Relaxed surfaces of BaZrO3 (Pm-3m)

Miller indices refer to the conventional cell with roughly a = 4.2 Å. A slab's termination, or an adsorbate's site, needn't be the most stable one. Unless it was free, the lattice is the bulk crystal's, which may come from another functional.

A (210) slab (12 Ba, 36 O and 12 Zr atoms), relaxed in r2SCAN+rVV10:
60
Lattice="8.3871 0 0 0 9.3771 0 0 0 27.0525" pbc="T T F"
O 1.97 4.68 8.172
Ba 0.033 9.174 8.17
O 8.213 2.619 8.388
O 4.272 2.921 8.626
Zr 2.18 2.927 8.88
O 6.534 7.42 8.949
O 1.874 7.581 8.915
Zr 6.286 2.678 9.012
Ba 3.974 5.938 9.338
O 1.894 0.962 9.681
Ba 0.124 5.703 9.735
O 6.341 0.971 9.89
O 6.397 3.88 10.518
O 2.093 3.587 10.74
Zr 6.27 8.336 10.699
Zr 2.129 8.502 10.652
O 4.194 8.406 10.793
O 8.382 8.521 10.865
O 2.107 6.545 11.591
Ba 0.06 1.814 11.755
Ba 4.186 1.818 11.773
O 6.313 6.592 11.769
O 0.02 4.631 12.527
O 4.217 4.607 12.545
O 2.142 0.12 12.605
Zr 2.126 4.727 12.583
Zr 6.304 4.7 12.555
O 6.268 9.365 12.656
O 6.304 2.772 13.408
Ba 0.011 7.509 13.518
Ba 4.205 7.494 13.534
O 2.111 2.854 13.645
O 6.336 5.506 14.447
O 2.075 5.638 14.397
Zr 2.11 0.926 14.498
Zr 6.319 0.9 14.469
O 0.023 1.019 14.508
O 4.213 0.995 14.526
Ba 4.254 3.812 15.297
Ba 8.38 3.808 15.279
O 2.119 8.411 15.283
O 6.301 8.458 15.462
O 4.189 6.483 16.188
O 6.287 2.039 16.313
O 0 6.598 16.259
Zr 6.323 6.501 16.401
Zr 2.076 6.667 16.354
O 2.203 1.746 16.534
O 2.148 4.655 17.162
Ba 4.318 9.3 17.317
O 6.087 4.664 17.371
Ba 8.168 9.066 17.715
Zr 2.092 2.948 18.04
O 6.067 7.423 18.137
O 2.341 7.584 18.104
Zr 6.373 2.699 18.173
O 0.078 2.705 18.426
O 4.02 3.008 18.664
O 6.164 0.946 18.881
Ba 4.227 5.829 18.882
